Relaxed structures from a DFT study of the intrinsic stacking fault on (111) in a random diamond-cubic Si0.917Ge0.083 alloy

They can include metastable forms and reference structures, such as a clean host or a free molecule. Learned potentials proposed many of the starting structures, and made any amorphous part.

The alloy (Ge12Si132), relaxed in r2SCAN:
144
Lattice="11.5849 -6.6885 0 0 13.377 0 -1.9308 1.1148 18.9586" pbc="T T T"
Ge 5.82 -1.134 0.415
Si 9.665 -1.114 0.387
Si 0.004 2.227 0.383
Si 7.724 2.237 0.368
Si 3.859 2.269 0.412
Si 1.935 5.579 0.394
Si 5.795 5.58 0.398
Si 9.647 5.577 0.409
Si 0.003 8.918 0.401
Si 3.856 8.911 0.395
Si 7.725 8.903 0.395
Si 1.895 12.244 0.41
Si 5.786 -1.127 2.823
Si 9.635 -1.135 2.759
Si 0.007 2.226 2.762
Si 3.857 2.233 2.787
Ge 7.72 2.231 2.779
Si 1.958 5.561 2.768
Si 5.792 5.583 2.778
Si 9.654 5.588 2.784
Si 0.01 8.949 2.775
Si 3.856 8.918 2.773
Si 7.715 8.909 2.774
Si 1.926 12.263 2.784
Si 9.655 -3.36 3.528
Si -0.001 0.004 3.57
Si 3.854 0.001 3.57
Si 7.724 -0.03 3.578
Si 1.929 3.342 3.57
Si 5.765 3.367 3.583
Si 9.678 3.369 3.579
Ge 0.001 6.687 3.577
Si 3.865 6.694 3.567
Si 7.721 6.688 3.576
Si 1.938 10.04 3.577
Si 5.784 10.018 3.572
Ge 9.683 -3.362 5.921
Si 3.855 -0.002 5.929
Si 7.73 0.032 5.923
Si 1.943 3.345 5.932
Si 5.788 3.358 5.937
Si 9.662 3.354 5.935
Si 3.858 6.688 5.929
Si 7.718 6.682 5.937
Si 1.927 10.032 5.938
Si 5.754 10.011 5.925
Si 0.002 13.366 5.929
Si 0.007 6.694 5.971
Ge 7.689 -2.218 6.733
Si 1.924 1.112 6.712
Si 5.79 1.123 6.679
Si 9.659 1.129 6.722
Si 0.038 4.469 6.737
Si 3.863 4.467 6.721
Si 7.725 4.455 6.723
Si 1.94 7.809 6.729
Si 5.786 7.795 6.722
Si 9.657 7.763 6.733
Si 0.004 11.146 6.726
Si 3.85 11.147 6.722
Si 7.724 -2.241 9.121
Si 1.892 1.095 9.065
Ge 5.823 1.098 9.073
Si 9.669 1.122 9.078
Si 0.009 4.455 9.089
Si 3.855 4.5 9.078
Si 7.727 4.464 9.086
Si 1.936 7.811 9.088
Si 5.791 7.808 9.08
Si 9.649 7.794 9.09
Si 0 11.144 9.088
Si 3.859 11.141 9.086
Si 9.659 -1.109 9.84
Si 5.791 -1.149 9.896
Si -0.012 2.224 9.869
Ge 3.824 2.243 9.875
Si 7.761 2.244 9.882
Si 1.925 5.589 9.877
Si 5.795 5.585 9.867
Si 9.656 5.571 9.876
Si 0.009 8.919 9.871
Si 3.863 8.917 9.876
Si 7.721 8.907 9.872
Si 1.927 12.256 9.873
Si 5.781 -1.114 12.25
Ge 9.664 -1.112 12.232
Si 0 2.216 12.229
Si 7.75 2.221 12.235
Si 1.942 5.58 12.238
Si 5.791 5.608 12.225
Si 9.65 5.567 12.236
Si 0.014 8.921 12.232
Si 3.864 8.926 12.238
Si 7.717 8.912 12.229
Si 1.925 12.259 12.236
Si 3.824 2.215 12.261
Si 9.654 -3.376 12.998
Si 5.795 -3.344 13.029
Si 3.848 -0.01 13.033
Si 7.703 0.008 13.034
Ge 5.787 3.349 13.022
Si 9.67 3.338 13.024
Si 1.913 3.352 13.027
Si 0.033 6.706 13.038
Si 3.865 6.7 13.024
Si 7.726 6.692 13.019
Si 1.935 10.036 13.022
Si -0.006 13.368 13.018
Ge 9.655 -3.344 15.389
Si 3.856 -0.008 15.391
Si 7.719 0.01 15.391
Si 5.767 3.333 15.411
Si 9.687 3.326 15.379
Si 1.928 3.351 15.382
Si 0.015 6.695 15.395
Si 3.867 6.69 15.386
Si 7.721 6.713 15.376
Si 1.937 10.03 15.383
Si 5.785 10.035 15.388
Si -0.004 13.366 15.377
Si 1.922 1.117 16.14
Si 7.695 -2.213 16.187
Si 5.783 1.11 16.178
Si 9.662 1.108 16.182
Si 0.026 4.476 16.19
Si 3.852 4.464 16.181
Ge 7.73 4.458 16.183
Si 1.941 7.808 16.182
Si 5.792 7.809 16.18
Si 9.656 7.774 16.192
Si 0.013 11.142 16.177
Si 3.857 11.142 16.176
Ge 1.898 1.133 18.548
Si 5.824 1.127 18.547
Si 7.718 -2.23 18.562
Si 9.661 1.117 18.564
Si -0.001 4.472 18.563
Si 3.86 4.471 18.558
Si 7.731 4.467 18.591
Si 1.934 7.801 18.56
Si 5.795 7.796 18.559
Si 9.64 7.794 18.566
Si -0.003 11.142 18.557
Si 3.863 11.107 18.551

The alloy (Ge12Si132), relaxed in r2SCAN:
144
Lattice="11.5849 -6.6885 0 0 13.377 0 0 -2.2295 18.9579" pbc="T T T"
Ge 7.725 -4.465 0.404
Si 1.908 -1.135 0.402
Si 5.814 -1.126 0.41
Si 9.666 -1.106 0.364
Si 0.005 2.229 0.378
Si 7.719 2.227 0.404
Si 3.867 2.259 0.406
Si 1.932 5.588 0.395
Si 5.788 5.572 0.395
Si 9.648 5.566 0.407
Si 0.001 8.913 0.404
Si 3.854 8.921 0.398
Si 7.713 -4.468 2.817
Si 11.564 -4.48 2.753
Si 1.933 -1.122 2.774
Si 5.791 -1.119 2.786
Ge 9.657 -1.11 2.775
Si 3.89 2.218 2.774
Si 7.72 2.236 2.781
Si 1.939 5.609 2.77
Si 5.787 5.574 2.773
Si 9.644 5.568 2.783
Si 0.004 8.927 2.781
Si 3.861 8.923 2.777
Si 0 -0.013 3.534
Si 9.654 -3.374 3.572
Si 5.785 -3.345 3.577
Si 3.861 -0.006 3.565
Si 7.697 0.019 3.582
Ge 1.93 3.345 3.574
Si 9.653 3.341 3.572
Si 5.796 3.351 3.572
Si 0.026 6.713 3.583
Si 3.869 6.699 3.572
Si 7.712 6.677 3.574
Si 1.932 10.033 3.572
Si 5.786 -3.347 5.934
Si 9.66 -3.312 5.919
Ge 0.028 -0.015 5.925
Si 3.875 0 5.929
Si 7.72 0.012 5.937
Si 5.789 3.346 5.931
Si 9.649 3.337 5.935
Si 0.007 6.698 5.938
Si 3.857 6.689 5.935
Si 7.683 6.669 5.927
Si 1.934 10.02 5.931
Si 1.936 3.352 5.969
Ge 9.619 -5.56 6.735
Si 3.854 -2.231 6.711
Si 7.721 -2.221 6.68
Si 1.969 1.126 6.735
Si 5.794 1.124 6.719
Si 9.655 1.112 6.723
Si 0.003 4.474 6.722
Si 3.869 4.467 6.728
Si 7.718 4.453 6.721
Si 1.935 7.801 6.727
Si 5.779 7.803 6.725
Si 0.003 11.109 6.731
Si 9.654 -5.584 9.123
Si 3.823 -2.249 9.065
Ge 7.754 -2.247 9.074
Si 1.939 1.112 9.088
Si 9.658 1.121 9.086
Si 5.786 1.156 9.076
Si 0.013 4.467 9.078
Si 3.866 4.467 9.088
Si 7.722 4.465 9.08
Si 11.579 4.451 9.09
Si 1.93 7.8 9.088
Si 5.789 7.797 9.088
Si 0.006 2.235 9.841
Si 7.721 -4.495 9.896
Si 1.92 -1.12 9.867
Ge 5.755 -1.101 9.874
Si 9.692 -1.1 9.882
Si 3.857 2.244 9.876
Si 7.727 2.241 9.867
Si 1.939 5.573 9.872
Si 5.794 5.571 9.877
Si 9.653 5.562 9.874
Si 0.002 8.915 9.875
Si 3.857 8.911 9.873
Si 7.712 -4.461 12.249
Si 1.934 -1.129 12.228
Si 9.681 -1.124 12.234
Ge 0.01 2.232 12.234
Si 3.874 2.233 12.236
Si 11.583 2.223 12.235
Si 7.723 2.262 12.225
Si 1.945 5.575 12.233
Si 5.795 5.58 12.239
Si 9.648 5.567 12.233
Si 3.856 8.914 12.235
Si 5.755 -1.129 12.26
Si 5.78 -3.353 13.027
Si 9.632 -3.335 13.033
Si 0.003 -0.034 12.997
Si 3.845 0.007 13.03
Ge 7.718 0.004 13.022
Si 9.657 3.346 13.02
Si 1.965 3.36 13.038
Si 5.795 3.354 13.024
Si 0.016 6.684 13.022
Si 3.866 6.692 13.021
Si 7.724 6.688 13.033
Si 1.926 10.023 13.019
Si 5.787 -3.349 15.383
Si 9.646 -3.33 15.39
Ge 0.005 -0.001 15.387
Si 3.861 0.006 15.387
Si 7.697 -0.014 15.411
Si 1.948 3.35 15.394
Si 5.796 3.344 15.385
Si 9.651 3.365 15.377
Si 0.031 6.673 15.376
Si 3.867 6.688 15.382
Si 7.713 6.692 15.394
Si 1.928 10.021 15.38
Si 3.856 -2.23 16.142
Si 9.629 -5.556 16.177
Si 7.709 -2.234 16.186
Si 1.958 1.133 16.196
Si 5.786 1.118 16.184
Ge 9.658 1.109 16.189
Si 0.01 4.455 16.173
Si 3.873 4.466 16.181
Si 7.722 4.462 16.177
Si 1.942 7.796 16.178
Si 5.783 7.806 16.178
Si 0.002 11.118 16.192
Si 9.675 -5.558 18.545
Ge 3.859 -2.226 18.553
Si 7.725 -2.231 18.561
Si 1.937 1.128 18.572
Si 5.795 1.119 18.562
Si 9.656 1.109 18.599
Si 7.722 4.425 18.552
Si 11.576 4.448 18.566
Si 0.007 4.467 18.55
Si 3.865 4.465 18.559
Si 1.922 7.795 18.557
Si 5.769 7.812 18.553

The alloy (Ge12Si132), relaxed in r2SCAN:
144
Lattice="11.5849 -6.6885 0 0 13.377 0 1.9308 1.1148 18.958" pbc="T T T"
Si 11.585 -4.47 0.387
Si 5.809 -1.13 0.408
Ge 9.66 -1.115 0.405
Si 7.715 2.234 0.406
Si 11.592 2.233 0.368
Si 3.866 2.261 0.403
Si 1.936 5.583 0.387
Si 5.799 5.578 0.394
Si 9.649 5.575 0.409
Si 3.863 8.926 0.394
Si 7.719 8.905 0.395
Si 1.903 12.244 0.409
Si 11.577 -4.468 2.769
Si 5.795 -1.114 2.783
Si 9.646 -1.123 2.817
Si 3.868 2.23 2.774
Si 7.716 2.227 2.785
Ge 11.588 2.231 2.779
Si 1.911 5.555 2.759
Si 5.821 5.56 2.768
Si 9.652 5.585 2.785
Si 7.718 8.916 2.773
Si 3.871 8.952 2.77
Si 1.929 12.27 2.782
Si 1.93 3.331 3.531
Si 9.646 -3.357 3.567
Si 3.862 0.002 3.562
Si 7.717 0.001 3.578
Si 11.585 -0.03 3.577
Si 5.792 3.342 3.574
Si 9.626 3.364 3.578
Ge 3.863 6.689 3.574
Si 7.725 6.694 3.572
Si 11.584 6.688 3.575
Si 5.8 10.04 3.575
Si 1.957 10.056 3.584
Si 9.615 -3.365 5.922
Si 3.864 -0.013 5.924
Si 7.717 -0.002 5.934
Si 11.59 0.031 5.923
Ge 1.957 3.328 5.923
Si 5.805 3.345 5.935
Si 9.649 3.356 5.934
Si 7.718 6.689 5.931
Si 11.58 6.683 5.936
Si 1.938 10.042 5.939
Si 5.787 10.032 5.937
Si 3.868 6.696 5.97
Si 7.71 -2.232 6.723
Ge 11.548 -2.218 6.735
Si 1.934 1.075 6.731
Si 5.783 1.112 6.711
Si 9.651 1.123 6.681
Si 3.898 4.47 6.735
Si 7.725 4.467 6.721
Si 11.584 4.455 6.721
Si 1.934 7.816 6.723
Si 5.799 7.809 6.73
Si 9.647 7.796 6.72
Si 3.865 11.145 6.726
Si 7.72 -2.237 9.087
Si 11.584 -2.241 9.123
Si 1.926 1.106 9.089
Si 5.752 1.094 9.064
Ge 9.684 1.098 9.074
Si 3.869 4.456 9.089
Si 7.717 4.5 9.077
Si 11.588 4.464 9.085
Si 1.945 7.81 9.079
Si 5.796 7.811 9.089
Si 9.652 7.809 9.079
Si 3.861 11.144 9.088
Si 1.936 5.58 9.842
Si 11.584 -4.471 9.872
Si 5.789 -1.122 9.872
Si 9.653 -1.15 9.895
Si 3.851 2.225 9.867
Ge 7.686 2.244 9.873
Si 11.624 2.244 9.882
Si 5.788 5.589 9.877
Si 9.658 5.586 9.868
Si 3.871 8.919 9.872
Si 7.725 8.916 9.877
Si 1.933 12.26 9.875
Si 11.58 -4.465 12.23
Si 5.788 -1.118 12.235
Si 9.643 -1.115 12.249
Si 3.865 2.217 12.227
Si 11.613 2.221 12.236
Ge 1.941 5.578 12.236
Si 5.806 5.578 12.237
Si 9.654 5.609 12.226
Si 3.877 8.922 12.234
Si 7.727 8.925 12.238
Si 1.929 12.257 12.235
Si 7.686 2.215 12.259
Si 9.656 -3.345 13.029
Si 3.858 -0.008 13.017
Si 7.71 -0.009 13.029
Si 11.562 0.008 13.037
Si 1.932 3.311 12.996
Ge 9.648 3.349 13.02
Si 5.776 3.352 13.029
Si 3.898 6.705 13.037
Si 7.727 6.7 13.026
Si 11.588 6.692 13.02
Si 1.947 10.029 13.023
Si 5.799 10.036 13.023
Si 9.645 -3.342 15.388
Si 3.86 -0.01 15.376
Si 7.718 -0.006 15.385
Si 11.574 0.01 15.396
Ge 1.933 3.342 15.386
Si 5.791 3.349 15.387
Si 9.626 3.331 15.408
Si 3.88 6.694 15.393
Si 7.728 6.691 15.388
Si 11.582 6.712 15.377
Si 1.962 10.018 15.378
Si 5.802 10.031 15.385
Si 5.786 1.114 16.143
Si 7.72 -2.229 16.18
Si 11.557 -2.217 16.184
Si 1.934 1.085 16.191
Si 9.638 1.113 16.186
Si 3.886 4.475 16.192
Si 7.716 4.463 16.183
Ge 11.585 4.456 16.186
Si 1.939 7.797 16.167
Si 5.803 7.809 16.187
Si 9.654 7.809 16.18
Si 3.876 11.143 16.173
Si 1.956 7.818 18.54
Si 11.579 -2.26 18.554
Si 7.728 -2.234 18.558
Si 1.923 1.101 18.565
Ge 5.785 1.115 18.555
Si 9.632 1.128 18.559
Si 3.86 4.467 18.565
Si 7.724 4.471 18.56
Si 11.582 4.46 18.595
Si 5.801 7.809 18.568
Si 9.656 7.797 18.559
Si 3.865 11.147 18.551

The alloy (Ge12Si132), relaxed in r2SCAN:
144
Lattice="11.5849 -6.6885 0 0 13.377 0 0 -2.2295 18.9578" pbc="T T T"
Si 9.662 1.12 0.346
Si 9.653 -5.577 0.374
Si 3.852 -2.264 0.389
Ge 7.716 -2.227 0.385
Si 1.907 1.127 0.376
Si 5.814 1.14 0.389
Si 0.001 4.466 0.369
Si 3.868 4.465 0.381
Si 7.726 4.465 0.384
Si 1.931 7.796 0.376
Si 5.79 7.793 0.376
Si 0.007 11.142 0.388
Si 11.565 -2.216 2.743
Si 1.932 1.087 2.744
Si 9.651 -5.572 2.754
Si 3.86 -2.241 2.764
Si 7.708 -2.233 2.796
Si 5.787 1.119 2.764
Ge 9.651 1.117 2.757
Si 3.891 4.477 2.754
Si 7.723 4.468 2.761
Si 1.938 7.799 2.757
Si 5.793 7.806 2.754
Si 0.006 11.144 2.76
Si 9.652 -3.34 3.545
Si 0.001 -0.005 3.519
Si 3.861 -0.009 3.546
Si 7.718 6.693 3.546
Si 5.783 -3.354 3.56
Si 7.695 -0.009 3.572
Ge 1.935 3.342 3.559
Si 5.8 3.348 3.556
Si 9.654 3.377 3.565
Si 0.024 6.68 3.562
Si 3.871 6.696 3.556
Si 1.929 10.025 3.556
Si 5.785 -3.351 5.935
Si 9.658 -3.308 5.915
Ge 0.028 -0.016 5.926
Si 3.874 -0.001 5.928
Si 7.718 0.01 5.943
Si 5.79 3.345 5.933
Si 9.65 3.341 5.941
Si 0.007 6.692 5.937
Si 3.857 6.689 5.937
Si 7.685 6.675 5.919
Si 1.932 10.016 5.933
Si 1.938 3.352 5.971
Ge 9.619 -5.556 6.738
Si 3.853 -2.233 6.715
Si 7.719 -2.223 6.691
Si 1.97 1.126 6.74
Si 5.792 1.122 6.726
Si 9.655 1.111 6.725
Si 0.003 4.47 6.728
Si 3.87 4.466 6.734
Si 7.717 4.457 6.724
Si 1.933 7.797 6.732
Si 5.78 7.801 6.731
Si 0.004 11.108 6.74
Si 9.654 -5.583 9.126
Si 3.822 -2.249 9.069
Ge 7.753 -2.248 9.083
Si 1.94 1.112 9.093
Si 9.659 1.121 9.089
Si 5.785 1.156 9.082
Si 0.013 4.465 9.083
Si 3.866 4.467 9.094
Si 7.721 4.468 9.083
Si 11.581 4.452 9.097
Si 1.929 7.798 9.093
Si 5.789 7.795 9.094
Si 0.005 2.235 9.847
Si 7.721 -4.495 9.901
Si 1.921 -1.118 9.875
Ge 5.754 -1.1 9.88
Si 9.692 -1.099 9.886
Si 3.857 2.245 9.883
Si 7.727 2.244 9.869
Si 1.939 5.573 9.876
Si 5.794 5.572 9.884
Si 9.653 5.565 9.877
Si 0.002 8.917 9.881
Si 3.857 8.912 9.877
Si 1.933 -1.128 12.235
Si 9.681 -1.123 12.239
Ge 0.009 2.232 12.24
Si 3.874 2.234 12.243
Si 11.582 2.224 12.241
Si 7.723 2.265 12.227
Si 1.944 5.576 12.237
Si 5.795 5.581 12.245
Si 9.648 5.57 12.235
Si 3.855 8.914 12.239
Si 7.712 -4.46 12.254
Si 5.754 -1.129 12.266
Si 5.78 -3.355 13.032
Si 9.631 -3.336 13.04
Si 0.002 -0.034 13.004
Si 3.845 0.007 13.037
Ge 7.717 0.006 13.023
Si 9.657 3.349 13.023
Si 1.965 3.359 13.042
Si 5.796 3.355 13.031
Si 0.016 6.683 13.028
Si 3.865 6.691 13.026
Si 7.725 6.688 13.037
Si 1.926 10.023 13.025
Si 5.787 -3.353 15.389
Si 9.646 -3.334 15.398
Ge 0.004 -0.002 15.396
Si 3.861 0.005 15.395
Si 7.698 -0.011 15.412
Si 1.948 3.348 15.399
Si 5.797 3.344 15.394
Si 9.651 3.369 15.38
Si 0.031 6.671 15.383
Si 3.865 6.684 15.387
Si 7.713 6.691 15.398
Si 1.928 10.02 15.386
Si 3.858 -2.232 16.143
Si 9.628 -5.558 16.184
Si 7.708 -2.231 16.18
Si 1.957 1.132 16.197
Si 5.787 1.118 16.186
Ge 9.659 1.115 16.182
Si 0.009 4.452 16.173
Si 3.871 4.463 16.183
Si 7.722 4.465 16.182
Si 1.942 7.796 16.18
Si 5.782 7.8 16.177
Si 0.002 11.118 16.194
Si 9.674 -5.585 18.535
Ge 3.865 -2.233 18.536
Si 7.724 -2.198 18.533
Si 5.796 1.129 18.546
Si 0.004 4.46 18.532
Si 3.862 4.457 18.543
Si 7.724 4.459 18.543
Si 1.925 7.791 18.543
Si 5.765 7.78 18.534
Si 1.937 1.126 18.554
Si 9.66 1.125 18.572
Si 11.579 4.447 18.55

The alloy (Ge12Si132), relaxed in r2SCAN:
144
Lattice="11.5849 -6.6885 0 0 13.377 0 1.9308 1.1148 18.9579" pbc="T T T"
Si 9.66 1.121 0.346
Ge 7.718 -2.228 0.383
Si 11.587 -2.225 0.374
Si 1.903 1.124 0.38
Si 5.814 1.139 0.39
Si 3.867 4.458 0.375
Si 7.724 4.467 0.384
Si 11.592 4.459 0.394
Si 1.928 7.801 0.369
Si 5.795 7.796 0.374
Si 9.656 7.797 0.375
Si 3.852 11.112 0.387
Si 3.869 4.429 2.745
Si 1.915 7.82 2.743
Si 5.82 7.821 2.749
Si 7.716 -2.234 2.792
Si 11.587 -2.235 2.754
Si 1.924 1.106 2.753
Si 5.788 1.112 2.765
Ge 9.647 1.115 2.757
Si 7.717 4.47 2.762
Si 11.589 4.473 2.769
Si 9.657 7.804 2.755
Si 3.86 11.139 2.762
Si 3.854 -0.005 3.543
Si 11.61 -0.012 3.55
Si 1.935 3.331 3.516
Si 9.653 -3.346 3.55
Si 7.694 -0.016 3.571
Si 5.798 3.338 3.559
Si 9.653 3.381 3.56
Ge 3.869 6.688 3.558
Si 7.729 6.697 3.552
Si 11.583 6.696 3.559
Si 1.926 10.037 3.557
Si 5.789 10.032 3.566
Si 9.619 -3.36 5.923
Si 3.863 -0.015 5.924
Si 7.716 -0.004 5.941
Si 11.591 0.033 5.916
Ge 1.96 3.327 5.925
Si 5.807 3.345 5.937
Si 9.652 3.359 5.935
Si 7.72 6.691 5.93
Si 11.58 6.683 5.938
Si 1.932 10.038 5.935
Si 5.784 10.03 5.944
Si 3.869 6.696 5.971
Si 7.711 -2.233 6.73
Ge 11.552 -2.214 6.74
Si 1.935 1.073 6.737
Si 5.782 1.111 6.718
Si 9.653 1.125 6.685
Si 3.9 4.47 6.741
Si 7.727 4.469 6.725
Si 11.585 4.456 6.73
Si 1.934 7.815 6.728
Si 5.8 7.808 6.738
Si 9.648 7.799 6.724
Si 3.86 11.143 6.729
Si 7.72 -2.239 9.093
Si 11.586 -2.239 9.128
Si 1.926 1.106 9.095
Si 5.751 1.094 9.07
Ge 9.684 1.098 9.078
Si 3.87 4.456 9.095
Si 7.717 4.5 9.082
Si 11.589 4.465 9.093
Si 1.944 7.81 9.083
Si 5.797 7.809 9.096
Si 9.652 7.811 9.083
Si 3.858 11.143 9.091
Si 1.936 5.58 9.848
Si 11.583 -4.47 9.876
Si 9.651 -1.15 9.899
Si 5.787 -1.124 9.876
Si 3.85 2.224 9.874
Ge 7.684 2.243 9.878
Si 11.623 2.244 9.887
Si 5.787 5.587 9.883
Si 9.656 5.587 9.871
Si 3.869 8.917 9.876
Si 7.724 8.915 9.884
Si 1.932 12.26 9.882
Si 11.579 -4.464 12.234
Si 5.785 -1.12 12.239
Si 3.863 2.216 12.235
Si 11.612 2.22 12.24
Ge 1.94 5.576 12.241
Si 5.805 5.577 12.244
Si 9.653 5.609 12.229
Si 3.875 8.92 12.237
Si 7.726 8.925 12.246
Si 1.928 12.256 12.241
Si 9.642 -1.116 12.253
Si 7.685 2.215 12.264
Si 9.656 -3.344 13.036
Si 3.858 -0.009 13.024
Si 7.71 -0.01 13.031
Si 11.562 0.008 13.04
Si 1.933 3.311 13.003
Si 5.777 3.351 13.036
Ge 9.649 3.35 13.023
Si 3.897 6.705 13.043
Si 7.727 6.7 13.032
Si 11.588 6.694 13.023
Si 1.947 10.028 13.029
Si 5.796 10.035 13.027
Si 9.645 -3.34 15.398
Si 3.86 -0.011 15.384
Si 7.718 -0.007 15.388
Si 11.577 0.011 15.399
Ge 1.935 3.343 15.394
Si 9.63 3.335 15.412
Si 5.793 3.35 15.395
Si 3.879 6.693 15.4
Si 7.729 6.69 15.395
Si 11.583 6.715 15.379
Si 1.962 10.017 15.384
Si 5.796 10.029 15.388
Si 5.788 1.114 16.145
Si 7.713 -2.231 16.175
Si 11.56 -2.214 16.185
Si 1.934 1.086 16.191
Si 9.639 1.114 16.179
Si 3.887 4.475 16.195
Si 7.719 4.462 16.185
Ge 11.59 4.461 16.185
Si 1.939 7.795 16.174
Si 5.803 7.808 16.187
Si 9.654 7.81 16.181
Si 3.872 11.143 16.179
Si 7.698 -2.252 18.531
Si 11.607 -2.242 18.537
Si 1.925 1.104 18.547
Ge 5.794 1.111 18.539
Si 9.654 1.146 18.532
Si 7.728 4.471 18.544
Si 1.933 7.802 18.533
Si 5.794 7.801 18.549
Si 9.657 7.804 18.542
Si 3.853 11.14 18.541
Si 3.865 4.465 18.55
Si 11.591 4.472 18.576

The alloy (Ge12Si132), relaxed in r2SCAN:
144
Lattice="11.5849 -6.6885 0 0 13.377 0 -1.9308 1.1148 18.9586" pbc="T T T"
Si 9.66 1.123 0.337
Ge 7.717 -2.228 0.382
Si 1.903 1.129 0.386
Si 5.812 1.141 0.389
Si 0.008 4.459 0.364
Si 3.863 4.462 0.384
Si 7.724 4.467 0.385
Si 1.935 7.8 0.371
Si 5.792 7.791 0.376
Si 9.654 7.793 0.369
Si 0.008 11.145 0.392
Si 3.852 11.114 0.385
Ge 9.629 1.132 2.742
Si 0.009 4.421 2.738
Si 1.967 7.819 2.747
Si 9.651 7.793 2.747
Si 7.714 -2.236 2.793
Si 1.926 1.112 2.762
Si 5.781 1.12 2.764
Si 3.862 4.461 2.761
Si 7.715 4.475 2.763
Si 5.798 7.802 2.755
Si 3.86 11.144 2.759
Si 0.008 11.154 2.767
Si 9.658 -3.357 3.521
Si 3.854 -0.004 3.543
Si -0.003 0.003 3.554
Si 7.691 -0.009 3.561
Si 1.938 3.335 3.554
Si 5.792 3.35 3.557
Si 9.649 3.386 3.562
Ge 0.033 6.669 3.57
Si 3.875 6.691 3.551
Si 7.722 6.696 3.557
Si 1.935 10.036 3.562
Si 5.781 10.024 3.555
Ge 9.685 -3.363 5.929
Si 3.857 -0.004 5.924
Si 7.72 0.037 5.924
Si 1.945 3.344 5.934
Si 5.792 3.355 5.934
Si 9.655 3.356 5.937
Si 3.859 6.689 5.93
Si 7.718 6.683 5.937
Si 1.925 10.03 5.941
Si 5.75 10.015 5.926
Si 0.001 13.364 5.931
Si 0.011 6.693 5.978
Ge 7.687 -2.215 6.738
Si 1.925 1.111 6.713
Si 5.784 1.125 6.692
Si 9.656 1.129 6.721
Si 0.04 4.468 6.745
Si 3.866 4.466 6.723
Si 7.722 4.457 6.732
Si 1.941 7.809 6.738
Si 5.786 7.797 6.725
Si 9.657 7.762 6.741
Si 0.001 11.144 6.73
Si 3.847 11.148 6.729
Si 7.724 -2.239 9.126
Si 1.893 1.093 9.067
Ge 5.82 1.098 9.083
Si 9.668 1.122 9.078
Si 0.009 4.454 9.097
Si 3.858 4.499 9.08
Si 7.726 4.465 9.094
Si 1.937 7.811 9.096
Si 5.791 7.81 9.084
Si 9.649 7.794 9.098
Si -0.002 11.143 9.092
Si 3.858 11.142 9.092
Si 9.66 -1.109 9.845
Si 5.791 -1.15 9.901
Si -0.009 2.222 9.874
Ge 3.823 2.244 9.882
Si 7.762 2.243 9.886
Si 1.929 5.587 9.882
Si 5.796 5.587 9.873
Si 9.657 5.57 9.883
Si 0.009 8.917 9.874
Si 3.865 8.917 9.883
Si 7.722 8.908 9.877
Si 1.926 12.254 9.877
Ge 9.664 -1.112 12.239
Si 0.003 2.215 12.234
Si 7.75 2.22 12.24
Si 1.945 5.577 12.242
Si 5.792 5.609 12.23
Si 9.652 5.567 12.242
Si 0.013 8.92 12.236
Si 3.865 8.925 12.244
Si 7.718 8.914 12.235
Si 1.925 12.258 12.239
Si 5.782 -1.116 12.255
Si 3.824 2.215 12.267
Si 9.656 -3.377 13.002
Si 5.794 -3.343 13.037
Si 3.847 -0.01 13.034
Si 7.701 0.008 13.042
Si 9.669 3.338 13.029
Si 1.914 3.352 13.036
Ge 5.786 3.351 13.026
Si 0.034 6.704 13.041
Si 3.865 6.7 13.031
Si 7.726 6.695 13.023
Si 1.934 10.035 13.025
Si -0.005 13.368 13.025
Ge 9.657 -3.345 15.393
Si 3.853 -0.008 15.391
Si 7.714 0.012 15.401
Si 1.931 3.35 15.393
Si 5.766 3.336 15.415
Si 9.684 3.327 15.385
Si 0.016 6.693 15.398
Si 3.866 6.69 15.392
Si 7.72 6.716 15.38
Si 1.933 10.029 15.387
Si 5.782 10.037 15.398
Si -0.003 13.365 15.385
Si 1.924 1.115 16.146
Si 7.698 -2.215 16.185
Si 5.776 1.114 16.179
Si 9.664 1.107 16.177
Si 0.027 4.474 16.192
Si 3.855 4.464 16.188
Ge 7.728 4.462 16.183
Si 1.941 7.806 16.183
Si 5.791 7.81 16.18
Si 9.658 7.775 16.193
Si 0.01 11.141 16.179
Si 3.85 11.144 16.178
Si 7.745 -2.244 18.537
Ge 1.93 1.114 18.541
Si 5.791 1.146 18.531
Si 9.66 1.114 18.538
Si 0.007 4.465 18.546
Si 3.863 4.474 18.55
Si 1.933 7.8 18.543
Si 5.793 7.802 18.54
Si 9.651 7.791 18.549
Si -0.007 11.139 18.541
Si 3.835 11.123 18.534
Si 7.73 4.473 18.573
